Relaxed structures from a DFT study of one W atom on free-standing pristine monolayer h-BN, at 6% biaxial tension

They can include metastable forms and reference structures, such as a clean host or a free molecule. Learned potentials proposed many of the starting structures, and made any amorphous part.

A slab (B36N36W), relaxed in r2SCAN+rVV10:
73
Lattice="15.8962 0 0 -7.9481 13.7665 0 0 0 14" pbc="T T F"
N 1.34 0.773 6.145
N 14.554 0.773 6.145
N 7.947 12.219 6.146
N 3.982 0.767 6.231
N 6.625 0.765 6.233
N 9.268 0.765 6.232
N 11.911 0.767 6.229
B 2.678 1.547 6.218
B 5.305 1.532 6.233
B 7.947 1.531 6.233
B 10.589 1.532 6.231
B 13.215 1.547 6.217
N -0.001 3.106 6.24
N 2.655 3.066 6.231
N 5.301 3.061 6.232
N 7.947 3.06 6.232
N 10.593 3.061 6.231
N 13.239 3.066 6.229
B -1.322 3.844 6.235
B 1.32 3.844 6.235
B 3.978 3.83 6.233
B 6.624 3.825 6.233
B 9.27 3.825 6.232
B 11.916 3.83 6.231
N -1.329 5.366 6.232
N 1.326 5.366 6.232
N 3.975 5.356 6.233
N 6.623 5.353 6.233
N 9.271 5.353 6.232
N 11.919 5.356 6.232
B -2.652 6.124 6.231
B -0.001 6.127 6.232
B 2.649 6.124 6.232
B 5.298 6.118 6.233
B 7.947 6.116 6.232
B 10.595 6.118 6.232
N -2.65 7.649 6.231
N 2.647 7.649 6.232
N 5.296 7.645 6.233
N 7.947 7.644 6.232
N 10.598 7.645 6.232
N -0.001 7.652 6.231
B -3.972 8.409 6.232
B -1.325 8.414 6.231
B 1.322 8.414 6.232
B 3.969 8.409 6.232
B 6.62 8.406 6.232
B 9.274 8.406 6.232
N -3.966 9.934 6.232
N -1.323 9.941 6.232
N 1.32 9.941 6.232
N 3.963 9.934 6.232
N 6.62 9.934 6.23
N 9.274 9.934 6.23
B -5.281 10.701 6.235
B -2.643 10.703 6.233
B -0.001 10.706 6.232
B 2.641 10.703 6.232
B 5.279 10.701 6.235
B 7.947 10.673 6.218
N -5.26 12.214 6.24
N -2.639 12.233 6.233
N -0.001 12.236 6.232
N 2.636 12.233 6.232
N 5.257 12.214 6.239
B -3.96 12.989 6.235
B -1.321 13.001 6.232
B 1.318 13.001 6.232
B 3.957 12.989 6.234
B -0.001 1.574 6.259
B -6.586 12.98 6.254
B 6.584 12.98 6.252
W -0.002 0.001 7.855

A slab (B36N36W, net moment 4 μB), relaxed in r2SCAN+rVV10:
73
Lattice="15.8962 0 0 -7.9481 13.7665 0 0 0 14" pbc="T T F"
N 1.334 0.743 5.762
N 14.56 0.743 5.762
N 3.976 0.751 5.76
N 6.623 0.752 5.761
N 9.271 0.752 5.761
N 11.917 0.751 5.76
B -0.001 1.502 5.814
B 2.655 1.513 5.761
B 5.3 1.517 5.761
B 7.947 1.517 5.762
B 10.593 1.517 5.761
B 13.238 1.513 5.761
N 2.653 3.047 5.759
N 5.3 3.047 5.761
N 7.947 3.047 5.762
N 10.594 3.047 5.761
N 13.24 3.047 5.759
N -0.001 3.059 5.756
B -1.339 3.824 5.766
B 1.336 3.824 5.767
B 3.977 3.813 5.762
B 6.623 3.812 5.762
B 9.27 3.812 5.762
B 11.916 3.813 5.762
N -1.329 5.348 5.762
N 1.326 5.348 5.762
N 3.974 5.342 5.762
N 6.623 5.341 5.762
N 9.271 5.341 5.762
N 11.919 5.342 5.762
B -2.654 6.11 5.763
B -0.001 6.111 5.763
B 2.652 6.11 5.763
B 5.299 6.107 5.763
B 7.947 6.106 5.763
B 10.595 6.107 5.763
N -2.652 7.637 5.763
N -0.001 7.637 5.762
N 2.649 7.637 5.763
N 5.298 7.636 5.763
N 7.947 7.635 5.763
N 10.596 7.636 5.763
B -3.977 8.401 5.763
B -1.327 8.402 5.763
B 1.324 8.402 5.763
B 3.974 8.401 5.763
B 6.622 8.4 5.763
B 9.271 8.4 5.763
N -3.975 9.929 5.763
N -1.326 9.93 5.762
N 1.323 9.93 5.762
N 3.972 9.929 5.763
N 6.622 9.929 5.763
N 9.272 9.929 5.763
B -5.299 10.692 5.763
B -2.651 10.694 5.763
B -0.001 10.695 5.763
B 2.648 10.694 5.763
B 5.297 10.692 5.763
B 7.947 10.693 5.765
N -5.297 12.22 5.762
N -2.65 12.223 5.762
N -0.001 12.224 5.762
N 2.647 12.223 5.762
N 5.295 12.22 5.762
N 7.947 12.221 5.765
B -6.621 12.982 5.764
B -3.973 12.986 5.762
B -1.325 12.989 5.762
B 1.323 12.989 5.762
B 3.971 12.986 5.762
B 6.618 12.982 5.764
W 0.002 2.46 8.244

A slab (B36N36W, net moment 4 μB), relaxed in r2SCAN+rVV10:
73
Lattice="15.8962 0 0 -7.9481 13.7665 0 0 0 14" pbc="T T F"
N 1.323 0.763 5.759
N 3.981 0.763 5.775
N 6.625 0.764 5.778
N 9.271 0.764 5.778
N 11.918 0.764 5.777
N 14.562 0.763 5.775
B -0.018 1.538 5.793
B 2.663 1.538 5.794
B 5.303 1.53 5.778
B 7.948 1.53 5.779
B 10.594 1.53 5.779
B 13.239 1.53 5.778
N -0.005 3.066 5.775
N 2.651 3.067 5.774
N 5.299 3.06 5.779
N 7.947 3.059 5.779
N 10.595 3.059 5.78
N 13.243 3.06 5.78
B -1.33 3.828 5.779
B 1.323 3.83 5.775
B 3.976 3.828 5.778
B 6.623 3.824 5.78
B 9.271 3.824 5.78
B 11.919 3.824 5.781
N -1.328 5.356 5.779
N 1.323 5.356 5.775
N 3.974 5.356 5.777
N 6.623 5.353 5.78
N 9.271 5.353 5.781
N 11.92 5.353 5.78
B -2.652 6.119 5.78
B -0.003 6.12 5.778
B 2.649 6.12 5.777
B 5.298 6.119 5.779
B 7.947 6.118 5.781
B 10.595 6.117 5.781
N -2.651 7.647 5.779
N -0.002 7.648 5.778
N 2.648 7.648 5.777
N 5.297 7.647 5.778
N 7.947 7.647 5.78
N 10.596 7.647 5.78
B -3.975 8.41 5.779
B -1.326 8.412 5.779
B 1.323 8.413 5.777
B 3.973 8.412 5.777
B 6.622 8.411 5.779
B 9.271 8.41 5.78
N -3.974 9.939 5.778
N -1.326 9.941 5.778
N 1.323 9.942 5.777
N 3.972 9.941 5.777
N 6.621 9.939 5.778
N 9.271 9.939 5.779
B -5.298 10.701 5.778
B -2.65 10.705 5.778
B -0.001 10.706 5.778
B 2.647 10.706 5.777
B 5.296 10.705 5.777
B 7.944 10.701 5.778
N -5.296 12.23 5.775
N -2.649 12.235 5.776
N -0.001 12.236 5.777
N 2.647 12.236 5.777
N 5.295 12.235 5.775
N 7.942 12.23 5.775
B -6.625 12.982 5.789
B -3.97 12.998 5.775
B -1.324 13.001 5.777
B 1.323 13.001 5.777
B 3.97 13.001 5.777
B 6.616 12.998 5.776
W 1.347 0.823 8.241

A slab (B36N36W, net moment 4 μB), relaxed in r2SCAN+rVV10:
73
Lattice="15.8962 0 0 -7.9481 13.7665 0 0 0 14" pbc="T T F"
N 1.331 0.76 5.756
N 3.977 0.765 5.761
N 6.622 0.766 5.761
N 9.268 0.766 5.761
N 11.914 0.766 5.761
N 14.555 0.762 5.762
B -0.017 1.539 5.812
B 2.663 1.536 5.767
B 5.301 1.532 5.762
B 7.946 1.532 5.762
B 10.591 1.532 5.762
B 13.235 1.531 5.763
N -0.006 3.074 5.762
N 2.649 3.065 5.758
N 5.297 3.062 5.761
N 7.945 3.061 5.761
N 10.593 3.061 5.762
N 13.241 3.062 5.765
B -1.333 3.833 5.763
B 1.321 3.833 5.76
B 3.974 3.829 5.761
B 6.621 3.826 5.762
B 9.269 3.826 5.762
B 11.917 3.826 5.764
N -1.33 5.359 5.761
N 1.321 5.359 5.759
N 3.972 5.357 5.76
N 6.62 5.355 5.761
N 9.269 5.355 5.762
N 11.918 5.356 5.762
B -2.655 6.122 5.762
B -0.005 6.123 5.761
B 2.647 6.122 5.76
B 5.296 6.121 5.761
B 7.945 6.12 5.762
B 10.593 6.12 5.762
N 5.295 7.649 5.76
N 7.944 7.649 5.761
N 10.594 7.649 5.761
N -2.654 7.65 5.761
N -0.004 7.651 5.761
N 2.646 7.65 5.76
B -3.978 8.413 5.762
B -1.329 8.415 5.761
B 1.321 8.415 5.761
B 3.971 8.414 5.76
B 6.62 8.413 5.761
B 9.269 8.413 5.762
N -3.977 9.942 5.761
N -1.328 9.944 5.761
N 1.321 9.944 5.761
N 3.97 9.943 5.76
N 6.619 9.942 5.76
N 9.27 9.942 5.761
B -5.3 10.703 5.762
B -2.652 10.707 5.762
B -0.004 10.709 5.761
B 2.645 10.708 5.761
B 5.294 10.706 5.76
B 7.943 10.704 5.76
N -5.298 12.233 5.761
N -2.652 12.237 5.761
N -0.004 12.238 5.761
N 2.644 12.238 5.761
N 5.292 12.236 5.759
N 7.942 12.233 5.758
B -6.623 12.986 5.767
B -3.973 13.001 5.762
B -1.327 13.003 5.762
B 1.32 13.003 5.761
B 3.967 13.003 5.761
B 6.613 12.999 5.76
W 0.836 1.049 8.244

A slab (B36N36W), relaxed in r2SCAN+rVV10:
73
Lattice="15.8962 0 0 -7.9481 13.7665 0 0 0 14" pbc="T T F"
B 0.047 1.977 6.305
N 0.017 3.406 6.293
B 1.36 4.027 6.336
N 6.611 0.761 6.435
N 9.295 0.757 6.439
N 1.247 1.183 6.397
B 5.267 1.529 6.435
B 7.953 1.518 6.431
B 10.642 1.522 6.448
B 2.605 1.681 6.415
N 7.955 3.031 6.42
N 5.292 3.058 6.41
N 10.62 3.052 6.422
N 2.669 3.202 6.365
N 13.249 3.185 6.388
B 6.622 3.793 6.409
B 9.286 3.791 6.414
B 3.985 3.879 6.386
B 11.926 3.871 6.399
B -1.331 4.018 6.352
N 6.624 5.307 6.399
N 9.283 5.306 6.402
N 3.983 5.387 6.386
N 11.924 5.38 6.394
N -1.337 5.495 6.375
N 1.346 5.502 6.368
B 7.952 6.044 6.399
B 5.301 6.086 6.392
B 10.603 6.085 6.397
B -2.66 6.185 6.39
B 0.003 6.231 6.376
B 2.666 6.186 6.382
N 7.95 7.546 6.398
N 5.287 7.585 6.391
N 10.611 7.588 6.396
N -2.651 7.684 6.397
N -0.002 7.727 6.391
N 2.647 7.68 6.39
B 6.609 8.282 6.402
B 9.287 8.286 6.401
B -3.97 8.385 6.401
B 3.963 8.373 6.39
B -1.331 8.462 6.401
B 1.325 8.459 6.396
N 6.596 9.764 6.439
N 9.293 9.771 6.432
N -3.962 9.892 6.414
N 3.944 9.87 6.396
N -1.332 9.975 6.415
N 1.32 9.97 6.409
B 5.252 10.547 6.438
B -5.277 10.578 6.448
B -2.658 10.712 6.426
B -0.006 10.737 6.418
B 2.643 10.7 6.417
N -2.672 12.241 6.444
N 2.656 12.231 6.441
N -0.004 12.251 6.428
B -1.338 13.013 6.434
B 1.33 13.008 6.435
N 3.922 0.779 6.46
N 11.993 0.765 6.487
N 14.706 1.215 6.531
B 13.302 1.672 6.476
B 7.944 10.405 6.521
N 5.229 12.037 6.546
N -5.28 12.085 6.542
B -4.002 12.997 6.489
B 3.987 12.967 6.498
N 7.958 11.838 6.754
B -6.612 12.554 6.86
B 6.501 12.466 7.032
W 15.781 0.02 7.707

A slab (B36N36W), relaxed in r2SCAN+rVV10:
73
Lattice="15.8962 0 0 -7.9481 13.7665 0 0 0 14" pbc="T T F"
W -7.75 13.585 6.27
N 8.387 11.632 6.57
B -6.262 12.295 6.668
B 8.072 10.43 7.27
N 1.15 1.102 7.434
N -5.077 11.969 7.364
B 6.376 13.266 7.387
N 3.9 0.739 7.538
B 2.569 1.612 7.536
N 6.654 9.894 7.513
B -3.926 12.922 7.517
N 6.577 0.76 7.634
B 5.232 1.515 7.604
N 2.612 3.133 7.639
N 5.246 3.057 7.631
B 6.576 3.815 7.65
B 3.945 3.858 7.644
N 5.297 7.648 7.642
B 3.996 8.442 7.635
B 6.628 8.381 7.619
N 9.378 9.742 7.611
N 4.005 9.981 7.614
B -5.168 10.5 7.583
B 2.668 10.744 7.644
B 5.336 10.737 7.551
N -2.605 12.205 7.639
N 5.242 12.317 7.587
B -1.32 12.998 7.649
N 9.223 0.785 7.665
N 11.848 0.837 7.674
N 14.426 0.992 7.666
B 7.894 1.536 7.653
B 10.53 1.57 7.676
B 13.121 1.686 7.687
B -0.117 1.808 7.667
N 7.896 3.057 7.659
N 10.54 3.088 7.686
N 13.167 3.174 7.712
N -0.082 3.26 7.73
B 9.223 3.827 7.677
B 1.294 3.933 7.683
B 11.859 3.88 7.702
B -1.395 3.957 7.724
N 6.59 5.339 7.658
N 9.244 5.334 7.685
N -1.349 5.435 7.709
N 1.319 5.431 7.682
N 3.958 5.383 7.656
N 11.9 5.371 7.705
B -2.661 6.144 7.707
B 5.286 6.123 7.653
B 7.924 6.089 7.67
B 10.587 6.087 7.703
B -0.002 6.18 7.693
B 2.654 6.17 7.664
N -2.616 7.632 7.708
N 7.948 7.591 7.66
N 10.634 7.568 7.717
N 0.021 7.686 7.684
N 2.666 7.691 7.655
B -3.925 8.334 7.717
B 9.32 8.288 7.686
B -1.296 8.419 7.692
B 1.349 8.45 7.666
N -3.876 9.821 7.702
N -1.282 9.937 7.681
N 1.352 9.972 7.66
B -2.595 10.663 7.672
B 0.027 10.723 7.668
N 0.003 12.247 7.662
N 2.627 12.274 7.657
B 1.301 13.028 7.662
B 3.915 13.059 7.656

A slab (B36N36W), relaxed in r2SCAN+rVV10:
73
Lattice="15.8962 0 0 -7.9481 13.7665 0 0 0 14" pbc="T T F"
W -0.06 0.274 6.269
N 14.264 1.458 6.572
B -0.434 2.206 6.67
B 13.067 1.786 7.271
N 1.527 0.455 7.433
N -0.123 3.396 7.365
B 6.727 12.666 7.386
N 11.894 0.826 7.514
B 2.678 1.429 7.536
N 2.588 3.018 7.539
B 1.277 3.916 7.518
N 4.018 0.706 7.64
N 9.27 0.773 7.643
B 5.311 1.498 7.645
B 10.57 1.56 7.62
N 5.268 3.025 7.632
N 13.124 3.261 7.612
B 3.926 3.783 7.605
B -1.441 4.052 7.584
N 3.945 5.326 7.635
N 1.318 5.418 7.64
B 2.689 10.716 7.644
N 5.338 12.158 7.587
N 2.696 12.254 7.615
B 1.359 13.016 7.636
B 4.016 13.029 7.551
N 6.639 0.747 7.656
B 7.944 1.526 7.654
N 7.917 3.048 7.658
N 10.546 3.098 7.661
B 6.59 3.798 7.65
B 9.233 3.828 7.67
B 11.836 3.938 7.687
N 6.594 5.32 7.659
N 9.24 5.348 7.686
N 11.869 5.435 7.718
N -1.383 5.51 7.703
B 2.646 6.135 7.65
B 5.276 6.078 7.654
B 7.924 6.084 7.677
B 10.563 6.136 7.704
B -2.695 6.211 7.718
B -0.013 6.198 7.673
N 5.289 7.605 7.665
N 7.942 7.594 7.686
N 10.599 7.63 7.706
N -2.649 7.695 7.708
N 0.015 7.699 7.682
N 2.658 7.656 7.663
B 6.623 8.345 7.677
B 9.287 8.34 7.703
B -3.96 8.401 7.708
B -1.307 8.445 7.693
B 1.349 8.439 7.668
B 3.983 8.39 7.663
N 9.33 9.826 7.713
N -3.918 9.891 7.709
N 3.993 9.915 7.658
N 6.647 9.853 7.675
N -1.283 9.952 7.685
N 1.362 9.961 7.66
B 8.018 10.53 7.687
B -5.221 10.591 7.725
B 5.317 10.638 7.656
B -2.599 10.685 7.694
B 0.043 10.72 7.666
N 8.07 12.007 7.665
N -5.168 12.075 7.731
N -2.587 12.204 7.683
N 0.043 12.24 7.656
B -6.443 12.771 7.667
B -3.897 12.931 7.684
B -1.28 12.991 7.664

A slab (B36N36W, net moment 2 μB), relaxed in r2SCAN+rVV10:
73
Lattice="15.8962 0 0 -7.9481 13.7665 0 0 0 14" pbc="T T F"
N 1.38 0.797 6.296
N 4.021 0.784 6.294
N 6.646 0.778 6.292
N 9.271 0.772 6.31
B 7.964 1.544 6.303
B 10.607 1.535 6.346
B 2.705 1.562 6.305
B 5.334 1.55 6.295
B 0.057 1.699 6.312
N 2.69 3.091 6.295
N 5.329 3.077 6.299
N 7.967 3.073 6.308
N 10.61 3.073 6.325
N 13.248 3.117 6.323
N 0.062 3.18 6.274
B 4.009 3.845 6.295
B 6.649 3.839 6.305
B 9.29 3.835 6.314
B -1.305 3.884 6.297
B 1.375 3.891 6.281
B 11.927 3.855 6.316
N -1.311 5.39 6.293
N 1.354 5.392 6.284
N 3.997 5.367 6.294
N 6.645 5.364 6.309
N 9.291 5.364 6.311
N 11.933 5.375 6.305
B -2.64 6.138 6.298
B 0.017 6.141 6.285
B 2.669 6.13 6.287
B 5.32 6.125 6.304
B 7.966 6.128 6.314
B 10.613 6.127 6.307
N 2.644 7.635 6.28
N 5.305 7.643 6.312
N 10.622 7.647 6.305
N -2.635 7.657 6.293
N 0.005 7.656 6.284
N 7.966 7.652 6.325
B -3.952 8.411 6.297
B -1.316 8.418 6.286
B 1.321 8.405 6.28
B 3.956 8.373 6.285
B 6.633 8.419 6.347
B 9.302 8.401 6.316
N -3.936 9.936 6.291
N -1.316 9.943 6.283
N 1.301 9.929 6.28
N 3.914 9.869 6.295
N 9.324 9.914 6.322
B -5.237 10.694 6.296
B -2.621 10.71 6.284
B -0.009 10.708 6.279
B 2.6 10.679 6.295
N -5.163 12.23 6.274
N -2.601 12.243 6.282
N -0.014 12.238 6.279
N 2.555 12.222 6.294
B -6.449 12.967 6.313
B -3.891 13.012 6.279
B -1.306 13.013 6.285
B 1.281 13.006 6.284
N 11.915 0.759 6.415
B 13.258 1.598 6.411
N 6.615 9.94 6.416
B 8.014 10.683 6.412
N 14.649 1.05 6.488
B 5.197 10.603 6.463
N 8.234 12.161 6.491
B 3.832 12.965 6.463
N 4.965 12.044 6.765
B 5.855 12.56 7.704
W 7.481 13.499 7.727

A slab (B36N36W, net moment 2 μB), relaxed in r2SCAN+rVV10:
73
Lattice="15.8962 0 0 -7.9481 13.7665 0 0 0 14" pbc="T T F"
W 15.077 1.035 5.757
N 1.348 0.747 8.236
N 14.571 0.745 8.243
N 3.989 0.751 8.237
N 6.634 0.751 8.236
N 9.281 0.751 8.236
N 11.925 0.75 8.237
B 0.023 1.523 8.185
B 2.667 1.516 8.235
B 5.311 1.516 8.236
B 7.957 1.516 8.236
B 10.602 1.517 8.236
B 13.24 1.521 8.232
N 2.662 3.047 8.234
N 5.31 3.046 8.235
N 7.958 3.046 8.236
N 10.605 3.046 8.236
N 13.254 3.05 8.24
N 0.013 3.059 8.236
B -1.315 3.818 8.238
B 1.339 3.817 8.235
B 3.985 3.811 8.234
B 6.633 3.811 8.235
B 9.281 3.811 8.236
B 11.929 3.814 8.237
N -1.315 5.343 8.239
N 1.337 5.344 8.237
N 3.985 5.341 8.235
N 6.634 5.34 8.236
N 9.282 5.34 8.237
N 11.931 5.342 8.238
B -2.641 6.107 8.238
B 0.011 6.108 8.237
B 2.661 6.107 8.236
B 5.309 6.104 8.235
B 7.958 6.104 8.236
B 10.606 6.106 8.237
N -2.64 7.635 8.238
N 0.01 7.636 8.237
N 2.66 7.635 8.236
N 5.309 7.634 8.236
N 7.958 7.634 8.237
N 10.607 7.634 8.237
B -3.964 8.399 8.237
B -1.315 8.4 8.237
B 1.335 8.4 8.236
B 3.984 8.398 8.236
B 6.633 8.397 8.236
B 9.283 8.398 8.237
N -3.963 9.928 8.238
N -1.315 9.929 8.237
N 1.335 9.929 8.237
N 3.983 9.927 8.236
N 6.633 9.927 8.236
N 9.284 9.927 8.238
B -5.287 10.691 8.238
B -2.639 10.693 8.237
B 0.01 10.694 8.236
B 2.658 10.692 8.236
B 5.307 10.688 8.236
B 7.959 10.689 8.237
N -5.286 12.221 8.239
N -2.638 12.223 8.237
N 0.01 12.223 8.237
N 2.658 12.222 8.236
N 5.304 12.217 8.237
N 7.96 12.218 8.24
B -6.607 12.984 8.238
B -3.961 12.987 8.237
B -1.314 12.988 8.236
B 1.333 12.988 8.236
B 3.979 12.985 8.236
B 6.629 12.971 8.232
